Relaxed structures: In0.875Al0.125As/In0.3125Al0.1875Ga0.5Sb on In0.875Al0.125As(001)

Each layer is strained to the substrate's lattice, and an alloy is one quasirandom cell.

A superlattice of the two layers (Al7As24Ga14In27Sb24), relaxed in r2SCAN:
96
Lattice="8.5334 0 0 0 8.5334 0 0 0 37.4544" pbc="T T T"
In 0.012 0.003 0.65
In 4.258 0.002 0.64
In 0.009 4.264 0.647
Al 4.255 4.262 0.717
As 2.216 4.253 2.13
As 6.316 4.263 2.098
As 2.136 0.012 2.197
As 6.401 0.003 2.166
In 2.146 2.147 3.742
In 6.389 2.147 3.689
In 2.146 6.386 3.691
In 6.389 6.385 3.675
As 4.274 6.399 5.229
As 8.528 6.39 5.209
As 4.293 2.133 5.275
As 8.51 2.139 5.255
In 4.295 4.287 6.786
In 8.507 4.286 6.782
In 4.293 8.511 6.789
In 8.507 8.509 6.788
As 2.142 -0.001 8.294
As 2.134 4.266 8.272
As 6.402 4.369 8.37
As 6.39 8.428 8.391
In 2.155 2.146 9.815
In 6.385 2.144 9.811
In 2.153 6.387 9.815
Al 6.386 6.385 9.814
As 8.432 6.402 11.212
As 0.002 2.127 11.31
As 4.373 6.309 11.288
As 4.273 2.222 11.383
Al 4.29 4.288 12.749
In 8.513 4.291 12.79
In 4.291 8.508 12.795
In 8.511 8.505 12.803
As 2.256 4.293 14.167
As 6.277 4.272 14.22
As 2.137 8.513 14.308
As 6.399 8.53 14.363
In 2.175 2.18 15.763
In 6.359 2.18 15.825
In 2.177 6.357 15.809
In 6.357 6.355 15.835
As 0.019 2.25 17.29
As 0.01 6.285 17.307
As 4.247 2.139 17.412
As 4.256 6.397 17.431
In 0.011 0.005 18.721
Ga 0.013 4.264 18.728
Ga 4.254 0.006 18.752
Ga 4.255 4.264 18.755
Sb 2.13 4.266 20.315
Sb 6.405 4.273 20.276
Sb 2.224 0 20.412
Sb 6.307 8.532 20.375
Ga 2.166 2.165 21.91
Ga 6.368 2.169 21.851
Ga 2.168 6.368 21.914
Al 6.368 6.369 21.904
Sb 8.509 2.136 23.366
Sb 0.004 6.403 23.411
Sb 4.294 2.221 23.473
Sb 4.263 6.303 23.522
Ga 4.277 4.239 25.149
In 4.288 0.016 25.167
In 8.508 0.024 25.162
In 8.507 4.249 25.159
Sb 2.228 4.179 26.775
Sb 6.29 4.267 26.848
Sb 2.13 0.1 26.894
Sb 6.399 8.524 26.976
Ga 2.174 2.178 28.48
Al 6.37 2.168 28.469
In 2.166 6.369 28.477
Al 6.357 6.357 28.486
Sb 0.011 2.235 29.987
Sb 4.266 2.139 30.097
Sb 8.447 6.295 30.084
Sb 4.343 6.406 30.195
Ga 4.274 0.032 31.701
In 8.522 0.026 31.687
Ga 4.275 4.246 31.69
Ga 8.526 4.236 31.69
Sb 2.138 4.263 33.233
Sb 2.228 0.002 33.338
Sb 6.397 4.24 33.25
Sb 6.301 0.027 33.359
Ga 2.173 2.167 34.84
Ga 2.176 6.366 34.84
Al 6.362 6.367 34.845
Ga 6.362 2.17 34.873
Sb 0.011 2.133 36.33
Sb 0.012 6.401 36.33
Sb 4.256 2.246 36.455
Sb 4.259 6.283 36.458
